Relaxed structures from a DFT study of an O vacancy near the interface of amorphous HfO2 on amorphous InGa3Zn2O8

They can include metastable forms and reference structures, such as a clean host or a free molecule. Learned potentials proposed many of the starting structures, and made any amorphous part.

A reaction's end (Ga30HHf40In10O159Zn20, charge +1), relaxed in r2SCAN:
260
Lattice="11 0 0 0 11 0 0 0 25.96" pbc="T T T"
O 6.297 8.405 0.008
Ga 0.873 4.855 0.197
O 0.628 1.333 0.364
Ga 1.819 9.362 0.548
O 4.517 5.749 0.732
O 4.278 10.99 0.659
O 0.547 8.055 0.816
O 10.28 5.839 0.944
O 3.453 8.463 0.912
Zn 4.773 1.89 0.986
In 9.738 2.442 1.084
O 7.706 9.965 1.328
Zn 7.288 0.857 1.717
O 1.837 5.513 1.686
O 7.183 5.87 1.708
Zn 7.088 7.976 1.786
In 9.795 9.819 1.825
O 1.044 10.371 1.93
Ga 1.406 1.298 2.116
O 6.229 2.617 2.134
Zn 5.723 4.572 2.084
Ga 4.504 9.772 2.09
O 3.16 2.026 2.17
Ga 0.512 6.782 2.272
O 9.047 7.784 2.325
O 0.596 3.038 2.37
O 9.347 0.866 2.464
O 8.902 3.726 2.545
Ga 8.902 5.611 2.52
In 3.471 6.765 2.467
Zn 2.636 3.838 2.695
O 5.235 8.075 2.854
O 5.772 0.055 2.972
O 1.712 7.862 3.161
O 4.249 4.887 3.37
O 3.351 10.163 3.479
Zn 7.566 2.861 3.617
O 10.593 5.801 3.559
Zn 4.057 1.009 3.693
Ga 1.51 9.672 3.726
Ga 0.17 4.071 3.877
O 10.315 9.643 3.983
O 1.182 0.761 4.055
O 8.174 6.051 4.277
In 10.094 0.799 4.493
In 9.071 7.946 4.479
Ga 6.752 10.641 4.451
O 1.902 4.258 4.567
Ga 5.464 7.874 4.703
O 7.112 8.878 4.68
O 8.026 0.963 4.923
O 3.472 6.879 4.857
O 10.239 2.963 5.015
O 6.615 3.548 5.09
Ga 3.477 5.031 5.157
O 3.693 1.974 5.255
Ga 7.214 5.185 5.533
O 1.63 9.331 5.59
O 5.891 6.426 5.712
O 5.876 0.223 5.963
In 1.914 1.25 6.007
Ga 2.755 8.016 6.088
Zn 5.079 2.885 6.154
O 4.572 8.673 6.329
O 10.828 0.331 6.542
O 9.732 7.901 6.451
Ga 7.466 1.084 6.75
Zn 0.01 9.322 6.652
Ga 10.447 3.384 6.784
O 4.097 4.518 6.837
Ga 4.738 10.363 7.09
O 1.066 2.662 7.307
O 10.517 5.137 7.264
O 7.923 5.185 7.262
O 3.043 0.028 7.392
Zn 5.634 7.213 7.409
O 6.317 2.297 7.556
O 9.103 2.295 7.558
Ga 9.117 6.602 7.6
O 2.041 7.412 7.674
O 8.327 10.742 7.779
Ga 9.951 0.61 8.202
Zn 0.929 5.871 8.21
O 7.392 7.622 8.232
In 7.701 3.582 8.631
O 0.388 9.826 8.639
O 5.781 10.365 8.593
Ga 4.219 4.637 8.763
Ga 7.445 9.402 8.837
O 4.551 6.623 8.905
Ga 2.194 10.339 8.881
Zn 1.741 2.652 9.027
Zn 5.498 1.465 9.146
O 3.764 2.847 9.133
O 10.198 6.894 9.189
Ga 2.838 7.38 9.408
O 3.456 9.162 9.539
O 6.028 4.574 9.607
O 2.346 5.454 9.554
O 1.955 0.767 9.977
O 9.958 0.996 10.042
O 7.21 1.993 10.034
Ga 10.711 8.689 9.983
O 8.936 9.333 10.112
In 6.369 6.611 10.156
O 8.856 4.158 10.417
O 6.423 8.803 10.489
O 1.331 7.833 10.57
Ga 9.568 5.858 10.653
Ga 4.856 9.848 10.658
O 4.871 0.67 10.768
O 1.107 3.145 10.772
Ga 8.338 0.89 10.966
In 3.355 1.994 11.145
Zn 0.518 0.449 11.184
O 8.178 6.853 11.196
Ga 1.82 4.845 11.342
Zn 7.258 3.453 11.452
O 3.484 4.029 11.659
O 10.975 5.319 11.684
Ga 7.961 8.778 11.675
O 0.073 9.601 11.829
O 5.267 6.556 11.926
In 10.304 3.097 12.042
O 7.73 10.667 12.2
O 4.455 9.285 12.357
O 8.384 2.086 12.452
Ga 4.675 5.009 12.541
Ga 1.132 8.04 12.463
O 2.101 6.329 12.779
O 2.924 1.003 12.908
O 0.087 1.276 12.916
O 6.037 3.74 12.931
Zn 5.7 8.028 13.173
H 5.832 2.813 13.328
O 1.265 3.717 13.427
O 10.589 7.421 13.403
O 7.594 8.275 13.391
Zn 10.357 10.359 13.455
Zn 3.448 10.225 13.594
O 9.621 4.218 13.742
Hf 0.198 5.509 13.848
Hf 7.477 0.772 14.035
O 2.091 8.638 14.026
Hf 1.717 1.966 14.129
O 4.241 5.261 14.336
Zn 8.959 7.549 14.542
Hf 3.131 6.976 14.68
O 8.884 10.632 14.751
O 4.901 7.966 14.944
O 0.363 10.597 15.083
O 6.093 10.703 15.199
O 8.543 2.106 15.282
O 1.606 5.744 15.326
Hf 5.209 3.858 15.354
O 3.07 10.749 15.429
O 3.318 2.676 15.513
O 6.984 4.869 15.59
O 9.957 5.916 15.573
Hf 8.851 4.13 15.684
O 0.693 1.939 15.871
Hf 9.976 0.832 16.099
O 7.953 7.882 16.166
Hf 1.503 9.429 16.19
Hf 4.599 0.744 16.273
Hf 6.156 8.85 16.367
O 2.705 7.72 16.577
O 10.924 8.063 16.743
O 10.916 4.035 16.956
Hf 0.547 6.12 17.023
Hf 1.854 2.976 17.228
O 5.149 4.079 17.265
O 4.772 9.877 17.544
O 10.042 10.388 17.53
O 5.479 7.292 17.591
O 5.999 1.264 17.661
O 8.386 4.323 17.661
Hf 9.08 8.508 17.787
O 3.476 1.8 17.913
O 9.534 1.84 17.866
Hf 6.78 5.639 17.867
O 7.384 9.685 17.941
O 2.092 10.117 17.912
O 2.106 4.856 17.98
Hf 3.643 8.133 18.417
O 1.034 1.821 18.663
O 8.174 6.857 18.711
Hf 10.03 3.66 18.845
Hf 5.262 2.824 18.905
O 10.707 5.773 18.87
O 1.663 7.579 19.033
Hf 6.514 0.034 19.296
Hf 10.129 0.47 19.26
Hf 2.691 0.482 19.377
O 6.108 4.758 19.505
O 3.831 6.45 19.627
O 10.094 8.422 19.571
O 6.962 2.111 19.845
Hf 1.775 5.673 19.902
O 4.67 0.962 20.012
O 3.413 9.473 20.035
O 8.423 10.829 20.135
O 8.828 4.529 20.213
O 0.797 10.775 20.204
O 0.711 3.955 20.299
O 9.858 2.121 20.463
O 4.151 3.459 20.467
Hf 9.438 6.484 20.451
Hf 0.891 8.768 20.55
O 6.188 9.796 20.946
O 2.371 1.617 21.151
Hf 4.726 5.353 21.195
Hf 7.632 3.304 21.327
O 0.385 6.782 21.276
O 8.066 7.694 21.34
Hf 0.568 2.356 21.514
O 2.655 5.615 21.728
Hf 8.134 9.637 21.837
Hf 4.4 9.07 21.862
O 6.619 4.918 22.024
O 5.302 7.204 22.002
O 10.283 9.473 21.956
Hf 4.202 2.039 22.057
O 2.306 8.447 22.093
O 9.115 5.678 22.443
O 6.221 2.167 22.517
O 4.233 10.981 22.526
O 4.228 4.005 22.922
O 8.701 2.828 22.97
Hf 7.242 6.684 22.957
O 0.473 3.508 23.125
Hf 1.647 6.778 23.078
O 0.433 0.959 23.218
O 7.216 8.721 23.503
O 8.692 10.775 23.504
Hf 10.691 10.177 23.765
Hf 9.649 4.407 23.901
O 3.173 1.727 24.027
O 0.351 8.218 23.963
O 4.28 8.931 24.011
Hf 7.103 2.21 24.419
O 3.112 6.378 24.401
O 0.325 5.803 24.509
O 5.805 5.985 24.474
Hf 3.924 10.865 24.562
O 6.07 0.318 24.689
Hf 1.264 2.197 24.657
O 8.508 6.548 24.714
Hf 4.143 4.5 24.815
O 1.914 10.297 24.942
O 8.036 3.926 25.099
Hf 7.508 9.98 25.162
O 5.422 3.012 25.408
Hf 10.209 7.368 25.394
Hf 4.643 7.473 25.365
O 10.682 3.504 25.527
O 2.333 3.833 25.48
O 9.619 9.421 25.514
Zn 7.206 5.495 25.813
O 8.211 1.267 25.883

A reaction's end (Ga30HHf40In10O159Zn20, charge +1), relaxed in r2SCAN:
260
Lattice="11 0 0 0 11 0 0 0 25.96" pbc="T T T"
O 6.303 8.395 0.003
Ga 0.878 4.854 0.193
O 0.633 1.331 0.364
Ga 1.823 9.361 0.547
O 4.285 10.987 0.647
O 4.524 5.747 0.715
O 0.566 8.037 0.803
O 10.284 5.838 0.941
O 3.461 8.463 0.902
Zn 4.769 1.887 0.987
In 9.738 2.44 1.092
O 7.703 9.959 1.33
Zn 7.288 0.853 1.732
O 1.843 5.504 1.682
O 7.183 5.872 1.714
Zn 7.086 7.974 1.795
In 9.791 9.814 1.838
O 1.036 10.362 1.93
Ga 1.402 1.291 2.124
O 6.224 2.616 2.135
Zn 5.724 4.571 2.083
Ga 4.506 9.774 2.089
O 3.157 2.022 2.171
Ga 0.515 6.773 2.27
O 9.048 7.779 2.336
O 0.59 3.029 2.378
O 9.341 0.863 2.47
O 8.891 3.723 2.544
Ga 8.899 5.608 2.532
In 3.475 6.765 2.457
Zn 2.638 3.836 2.696
O 5.234 8.076 2.856
O 5.773 0.053 2.984
O 1.715 7.857 3.156
O 4.25 4.895 3.365
O 3.344 10.166 3.469
Zn 7.559 2.862 3.625
O 10.595 5.791 3.556
Zn 4.055 1.008 3.701
Ga 1.507 9.664 3.73
Ga 0.173 4.065 3.886
O 10.309 9.638 3.991
O 1.176 0.753 4.061
O 8.179 6.04 4.294
In 10.087 0.793 4.507
In 9.066 7.94 4.496
Ga 6.745 10.64 4.473
O 1.908 4.265 4.561
Ga 5.457 7.866 4.71
O 7.105 8.874 4.686
O 8.02 0.964 4.936
O 3.482 6.889 4.863
O 10.234 2.959 5.021
O 6.613 3.541 5.104
Ga 3.482 5.038 5.157
O 3.69 1.976 5.258
Ga 7.219 5.176 5.557
O 1.625 9.32 5.591
O 5.895 6.42 5.721
O 5.872 0.225 5.986
In 1.912 1.247 6.012
Ga 2.764 8.021 6.104
Zn 5.074 2.881 6.172
O 4.578 8.677 6.344
O 9.731 7.891 6.466
O 10.825 0.322 6.558
Zn 0.014 9.308 6.672
Ga 7.456 1.1 6.768
Ga 10.434 3.386 6.793
O 4.09 4.518 6.838
Ga 4.744 10.364 7.121
O 1.062 2.67 7.296
O 10.516 5.14 7.265
O 7.923 5.171 7.289
O 3.04 0.018 7.391
Zn 5.647 7.213 7.418
O 6.307 2.304 7.587
O 9.089 2.3 7.572
Ga 9.109 6.599 7.624
O 2.044 7.418 7.688
O 8.31 10.742 7.782
Ga 9.931 0.608 8.205
Zn 0.931 5.876 8.205
O 7.396 7.62 8.24
O 5.773 10.371 8.636
In 7.694 3.582 8.688
O 0.391 9.785 8.652
Ga 4.215 4.645 8.76
O 4.549 6.637 8.906
Ga 7.446 9.397 8.85
Ga 2.186 10.333 8.88
Zn 1.732 2.637 9.018
Zn 5.465 1.516 9.192
O 3.751 2.862 9.156
O 10.204 6.866 9.218
Ga 2.846 7.39 9.424
O 2.358 5.456 9.547
O 6.006 4.586 9.611
O 3.45 9.173 9.561
O 1.918 0.77 9.949
O 9.939 0.981 10.037
Ga 10.714 8.655 10.001
O 7.184 2.017 10.091
O 8.936 9.303 10.108
In 6.336 6.607 10.192
O 8.853 4.134 10.479
O 6.416 8.793 10.505
O 1.351 7.811 10.609
Ga 9.564 5.835 10.689
Ga 4.864 9.876 10.655
O 4.828 0.699 10.798
O 1.125 3.142 10.774
Ga 8.335 0.906 10.986
Zn 0.505 0.388 11.165
In 3.29 2.014 11.183
O 8.163 6.833 11.205
Ga 1.835 4.846 11.304
Zn 7.226 3.45 11.569
O 3.463 4.027 11.737
O 0.005 5.309 11.696
Ga 7.961 8.764 11.677
O 0.031 9.553 11.843
O 5.171 6.562 11.936
In 10.309 3.099 12.077
O 7.771 10.65 12.208
O 4.505 9.328 12.375
O 8.361 2.073 12.497
Ga 1.122 8.031 12.499
Ga 4.739 4.957 12.578
O 2.717 0.902 12.811
O 2.103 6.294 12.839
O 10.911 1.187 12.852
O 6.103 3.803 13.045
Zn 5.702 8.023 13.153
O 10.612 7.379 13.431
O 7.605 8.244 13.399
Zn 10.148 10.318 13.405
O 1.095 3.512 13.51
Zn 3.448 10.25 13.568
O 9.572 4.27 13.76
Hf 0.24 5.446 13.86
Hf 7.399 0.854 14.029
O 2.12 8.639 14.057
Hf 1.474 1.626 14.174
O 4.235 5.138 14.414
Zn 8.954 7.458 14.532
Hf 3.144 6.892 14.677
O 8.775 10.674 14.779
H 2.887 3.733 14.918
O 4.903 7.884 14.927
O 0.315 10.677 14.984
Hf 5.652 3.86 15.121
O 6.051 10.614 15.14
O 2.937 0.016 15.334
O 8.435 2.17 15.316
O 2.931 2.878 15.387
O 1.64 5.649 15.359
O 7.203 5.022 15.568
O 10.048 5.956 15.601
Hf 9.026 4.14 15.756
O 0.526 1.913 15.975
Hf 9.841 0.826 16.135
Hf 1.478 9.463 16.106
O 7.971 7.868 16.168
Hf 4.665 0.659 16.277
Hf 6.157 8.799 16.31
O 2.623 7.691 16.553
O 10.929 8.147 16.721
O 10.91 4.075 16.987
Hf 0.62 6.226 17.045
O 5.349 3.974 17.088
Hf 1.766 3.005 17.227
O 4.688 9.813 17.368
O 5.454 7.268 17.561
O 9.983 10.404 17.552
O 6.005 1.197 17.682
O 8.392 4.317 17.692
O 3.462 1.83 17.799
Hf 6.792 5.64 17.808
Hf 9.039 8.518 17.799
O 2.078 10.148 17.831
O 9.486 1.861 17.901
O 2.115 4.858 18.004
O 7.322 9.664 17.962
Hf 3.622 8.117 18.375
O 1.013 1.822 18.692
O 8.165 6.859 18.71
Hf 5.265 2.849 18.817
Hf 10.008 3.679 18.878
O 10.703 5.789 18.856
O 1.631 7.572 18.987
Hf 6.543 0.065 19.345
Hf 2.683 0.498 19.319
Hf 10.146 0.493 19.27
O 6.04 4.795 19.425
O 3.804 6.475 19.622
O 10.082 8.424 19.569
O 6.948 2.143 19.827
Hf 1.761 5.674 19.907
O 4.654 0.962 19.961
O 3.437 9.469 19.971
O 8.803 4.54 20.224
O 0.82 10.756 20.173
O 8.443 10.848 20.159
O 0.693 3.969 20.309
O 4.165 3.452 20.421
Hf 9.428 6.489 20.444
O 9.852 2.13 20.492
Hf 0.876 8.762 20.539
O 6.202 9.815 20.973
O 2.371 1.621 21.122
Hf 4.726 5.35 21.154
Hf 7.635 3.285 21.343
O 0.38 6.782 21.272
O 8.068 7.698 21.337
Hf 0.577 2.365 21.524
O 2.655 5.608 21.722
Hf 4.395 9.065 21.835
Hf 8.149 9.635 21.853
Hf 4.202 2.037 22.019
O 6.617 4.915 21.979
O 5.307 7.204 21.98
O 10.301 9.479 21.952
O 2.311 8.441 22.058
O 9.11 5.673 22.44
O 6.225 2.153 22.508
O 4.219 10.977 22.499
O 4.234 3.995 22.893
Hf 7.242 6.675 22.948
O 8.697 2.825 22.99
O 0.474 3.512 23.131
Hf 1.652 6.776 23.072
O 0.443 0.959 23.212
O 7.244 8.705 23.513
O 8.709 10.77 23.513
Hf 10.709 10.176 23.772
Hf 9.641 4.415 23.918
O 3.174 1.724 24.009
O 0.36 8.216 23.956
O 4.287 8.928 23.989
Hf 7.101 2.202 24.426
O 3.119 6.376 24.386
O 0.331 5.801 24.503
O 5.811 5.979 24.456
Hf 3.931 10.865 24.543
O 6.073 0.304 24.67
Hf 1.27 2.196 24.659
O 8.522 6.519 24.71
Hf 4.148 4.494 24.79
O 1.916 10.293 24.936
O 8.028 3.92 25.112
Hf 7.515 9.976 25.169
O 5.415 3.003 25.398
Hf 10.215 7.366 25.393
Hf 4.648 7.473 25.355
O 10.683 3.502 25.531
O 2.339 3.835 25.467
O 9.629 9.415 25.52
Zn 7.203 5.498 25.818
O 8.202 1.257 25.887

A reaction's end (Ga30HHf40In10O159Zn20, charge +1), relaxed in r2SCAN:
260
Lattice="11 0 0 0 11 0 0 0 25.96" pbc="T T T"
Ga 0.884 4.822 0.216
O 0.657 1.312 0.359
Ga 1.841 9.324 0.548
O 4.546 5.708 0.71
O 4.304 10.974 0.656
O 0.612 7.977 0.781
O 3.493 8.437 0.897
Zn 4.784 1.872 1.003
O 10.282 5.803 0.958
In 9.744 2.432 1.089
O 7.686 9.95 1.322
Zn 7.287 0.844 1.72
O 1.853 5.487 1.695
O 7.198 5.852 1.707
Zn 7.098 7.955 1.798
In 9.781 9.82 1.832
O 1.034 10.336 1.918
Ga 1.408 1.278 2.118
O 6.237 2.607 2.142
Zn 5.739 4.56 2.104
Ga 4.516 9.763 2.095
O 3.165 2.011 2.176
Ga 0.52 6.757 2.276
O 9.066 7.779 2.316
O 0.595 3.024 2.365
O 9.337 0.857 2.469
Ga 8.907 5.586 2.535
In 3.478 6.763 2.451
O 8.899 3.703 2.558
Zn 2.655 3.823 2.708
O 5.243 8.067 2.856
O 5.767 0.049 2.989
O 1.713 7.851 3.155
O 4.253 4.91 3.374
O 3.34 10.15 3.465
Zn 7.569 2.834 3.645
O 10.595 5.783 3.565
Zn 4.044 0.989 3.713
Ga 1.498 9.659 3.724
Ga 0.176 4.053 3.878
O 1.168 0.75 4.047
O 10.301 9.642 3.982
O 8.17 6.054 4.28
In 10.076 0.793 4.504
In 9.065 7.948 4.485
Ga 6.74 10.648 4.479
O 1.909 4.26 4.558
Ga 5.445 7.887 4.715
O 7.103 8.883 4.686
O 8.001 0.991 4.929
O 3.465 6.913 4.877
O 10.243 2.956 5.023
O 6.594 3.561 5.091
Ga 3.464 5.065 5.159
O 3.672 1.965 5.263
Ga 7.201 5.195 5.54
O 1.613 9.343 5.588
O 5.877 6.436 5.716
O 5.855 0.237 5.984
In 1.885 1.254 6.013
Ga 2.753 8.05 6.118
Zn 5.047 2.907 6.154
O 4.567 8.707 6.35
O 10.793 0.33 6.545
O 9.722 7.913 6.457
Zn 0.011 9.322 6.685
Ga 7.42 1.131 6.766
Ga 10.424 3.403 6.795
O 4.059 4.532 6.836
Ga 4.722 10.398 7.133
O 1.035 2.66 7.313
O 7.894 5.211 7.276
O 10.489 5.158 7.266
O 3.011 0.037 7.406
Zn 5.628 7.231 7.413
O 9.052 2.326 7.549
O 6.266 2.337 7.579
Ga 9.072 6.64 7.617
O 1.999 7.481 7.7
O 8.271 10.758 7.765
Ga 9.888 0.63 8.184
Zn 0.888 5.922 8.206
O 7.364 7.666 8.235
In 7.661 3.621 8.659
O 0.363 9.85 8.667
O 5.735 10.448 8.657
Ga 4.173 4.683 8.756
O 4.496 6.667 8.88
Ga 7.4 9.441 8.856
Ga 2.17 10.373 8.911
Zn 1.728 2.668 9.035
Zn 5.388 1.593 9.205
O 3.719 2.915 9.202
O 10.149 6.912 9.206
Ga 2.803 7.431 9.443
O 2.304 5.507 9.547
O 5.976 4.636 9.592
O 3.428 9.211 9.602
O 1.926 0.816 9.986
O 9.855 1.004 10.009
Ga 10.684 8.702 10.006
O 7.145 2.067 10.063
O 8.903 9.318 10.125
In 6.26 6.654 10.192
O 8.811 4.179 10.472
O 6.355 8.826 10.486
O 1.302 7.877 10.612
O 0.989 3.203 10.73
Ga 9.495 5.898 10.675
Ga 4.832 9.949 10.69
O 4.779 0.78 10.834
Ga 8.28 0.974 10.998
Zn 0.442 0.466 11.105
O 8.08 6.86 11.226
In 3.231 2.043 11.3
Ga 1.718 4.87 11.283
Zn 7.122 3.479 11.501
O 3.351 4.093 11.739
O 10.949 5.453 11.683
Ga 7.9 8.778 11.659
O 5.016 6.732 11.883
O 0.029 9.627 11.872
In 10.168 3.21 12.056
O 7.566 10.671 12.094
O 4.501 9.518 12.447
Ga 4.578 5.126 12.528
Ga 1.088 8.115 12.526
O 8.193 2.095 12.565
O 10.794 1.277 12.713
O 6.012 4.016 12.875
O 2.059 6.426 12.857
O 2.562 1.021 12.984
Zn 5.613 8.119 13.183
O 1.032 3.71 13.387
O 7.524 8.351 13.405
Zn 10.293 10.465 13.449
O 10.526 7.492 13.489
O 9.464 4.444 13.693
Zn 3.385 10.36 13.677
Hf 7.179 0.65 13.891
Hf 0.214 5.585 13.858
O 2.042 8.734 14.11
Hf 1.227 1.912 14.185
O 4.279 5.301 14.399
Zn 8.852 7.498 14.515
Hf 3.145 7.016 14.713
O 8.772 10.695 14.65
Hf 5.666 3.931 14.91
O 4.9 8.037 14.985
O 0.436 10.99 15.131
O 5.973 10.733 15.246
O 10.435 2.356 15.256
O 1.669 5.731 15.333
O 7.877 2.006 15.599
O 7.214 4.904 15.627
O 3.215 10.676 15.598
O 2.526 2.358 15.666
Hf 9.232 4.001 15.708
O 10.133 5.84 15.679
Hf 9.685 0.764 16.133
Hf 4.537 1.121 16.143
O 7.915 7.73 16.224
Hf 1.52 9.57 16.221
H 7.267 1.852 16.366
Hf 6.157 8.897 16.441
O 4.97 3.268 16.632
O 2.666 7.732 16.618
O 10.983 8.085 16.674
O 0.156 3.958 17.049
Hf 0.754 6.21 17.065
Hf 1.98 3.066 17.433
O 5.491 7.221 17.5
O 10.333 10.37 17.493
O 6.041 1.156 17.568
O 8.626 4.365 17.601
Hf 7.077 5.814 17.588
Hf 9.228 8.514 17.746
O 7.635 9.825 17.727
O 9.427 1.777 17.901
O 3.515 1.787 18.032
O 2.319 4.971 18.041
O 5.049 9.676 18.014
O 2.226 10.035 17.972
Hf 3.705 8.083 18.45
O 0.991 1.707 18.566
Hf 5.361 2.811 18.725
O 8.32 6.914 18.706
Hf 10.092 3.607 18.848
O 6.098 4.686 18.827
O 10.799 5.748 18.869
O 1.688 7.543 19.032
Hf 6.494 10.93 19.235
Hf 10.177 0.409 19.259
Hf 2.759 0.42 19.41
O 10.19 8.474 19.54
O 3.881 6.479 19.741
O 7.001 2.081 19.77
Hf 1.798 5.664 19.944
O 4.737 0.897 20.026
O 3.326 9.416 20.138
O 8.441 10.762 20.102
O 0.812 3.871 20.22
O 8.87 4.501 20.179
O 0.85 10.796 20.264
O 4.392 3.464 20.42
Hf 9.505 6.456 20.435
O 9.899 2.079 20.473
Hf 0.995 8.774 20.571
O 6.217 9.726 20.95
O 2.448 1.672 21.108
Hf 7.703 3.21 21.283
Hf 4.69 5.332 21.272
O 0.424 6.777 21.282
O 8.126 7.663 21.312
Hf 0.615 2.303 21.525
O 6.662 4.898 21.794
O 2.645 5.539 21.78
Hf 8.177 9.604 21.819
Hf 4.435 9.037 21.89
Hf 4.295 2.005 21.996
O 10.332 9.459 21.952
O 5.341 7.167 22.056
O 2.33 8.403 22.174
O 9.15 5.628 22.408
O 6.294 2.131 22.497
O 4.261 10.96 22.52
O 4.278 3.963 22.915
Hf 7.282 6.636 22.914
O 8.739 2.798 22.972
O 0.502 3.485 23.106
Hf 1.647 6.744 23.119
O 0.482 0.925 23.207
O 7.287 8.653 23.495
O 8.721 10.739 23.503
Hf 10.717 10.146 23.769
Hf 9.662 4.389 23.908
O 3.2 1.708 24.022
O 0.33 8.178 23.97
O 4.331 8.918 24.025
Hf 7.144 2.167 24.418
O 5.845 5.917 24.438
O 3.149 6.343 24.396
O 0.339 5.771 24.532
Hf 3.944 10.856 24.563
O 6.1 0.277 24.673
Hf 1.295 2.177 24.656
O 8.55 6.453 24.679
Hf 4.173 4.449 24.825
O 1.938 10.258 24.939
O 8.052 3.884 25.103
Hf 7.527 9.935 25.154
Hf 4.686 7.43 25.346
O 5.447 2.962 25.401
Hf 10.206 7.338 25.416
O 10.7 3.473 25.52
O 2.352 3.811 25.484
O 9.634 9.391 25.536
Zn 7.225 5.462 25.813
O 8.238 1.235 25.886
O 6.358 8.327 25.945
